Relaxed crystal structures

AmO (Fm-3m), relaxed in r2SCAN:
{"group": "Fm-3m", "cell": {"a": 5.041}, "sites": [["Am", "4a", 0, 0, 0], ["O", "4b", 0.5, 0.5, 0.5]]}
